Relaxed point defects in Sr4Ag3As4 (P63/mmc)

Each is one defect in a periodic cell, named by the atoms that it adds and removes. Nearby atoms may have rearranged, and its site needn't be the most stable one. Unless it was free, the lattice is the bulk crystal's, which may come from another functional.

One Sr vacancy (Ag18As24Sr23), relaxed in PBEsol:
65
Lattice="8.8302 0 -8.3248 -4.4151 7.6472 -8.3248 4.4151 7.6472 8.3248" pbc="T T T"
Sr 4.403 7.586 -12.641
Ag 6.59 6.407 -10.457
As 4.404 5.07 -10.419
Ag 2.219 6.389 -10.438
As 2.149 8.954 -10.422
As 6.65 8.961 -10.421
Ag 4.405 10.165 -10.435
Sr 6.656 3.87 -8.391
Sr 2.208 3.825 -8.327
Sr 4.41 7.647 -8.327
Sr 0.017 7.652 -8.328
Sr 6.657 11.416 -8.265
Ag 8.821 13.955 -7.851
Ag 6.756 1.183 -6.51
Ag -2.349 8.84 -6.514
As 4.461 2.518 -6.264
As 8.827 2.703 -6.324
As -2.271 6.301 -6.317
As -0.058 10.19 -6.266
As 6.661 13.942 -6.314
Ag 4.395 5.104 -6.233
As 2.14 6.344 -6.239
As 6.664 6.322 -6.232
Ag 2.21 8.925 -6.224
Ag 6.621 8.883 -6.2
As 4.414 10.229 -6.224
As 8.847 10.169 -6.204
Sr 4.415 0.001 -4.164
Sr -2.208 3.825 -4.164
Sr 6.61 3.774 -4.2
Sr 4.415 7.648 -4.164
Sr -0.073 7.686 -4.208
Sr 6.717 11.485 -4.208
Sr 2.113 3.811 -4.12
Sr 8.903 7.611 -4.12
Sr 2.22 11.523 -4.128
As -0.017 5.128 -2.124
As 4.416 5.068 -2.104
As 8.888 5.107 -2.062
Ag 2.209 6.413 -2.128
Ag 6.621 6.371 -2.104
As 2.166 8.974 -2.097
As 6.69 8.953 -2.09
Ag 4.435 10.193 -2.096
As 4.369 12.779 -2.065
As 2.169 1.354 -2.015
As 11.102 8.995 -2.011
As 0.003 12.594 -2.004
Ag 11.179 6.456 -1.814
Ag 2.074 14.114 -1.818
Ag 0.01 1.341 -0.477
Sr 2.173 3.881 -0.063
Sr 6.623 3.825 -0.002
Sr 0 7.648 -0.002
Sr 4.42 7.649 -0.002
Sr 8.814 7.644 0
Sr 2.174 11.427 0.063
Ag 4.426 5.131 2.107
As 2.18 6.336 2.093
As 6.682 6.342 2.094
Ag 2.241 8.889 2.128
Ag 6.611 8.907 2.11
As 4.426 10.226 2.091
Sr 2.208 3.825 4.161
Sr 4.427 7.711 4.312
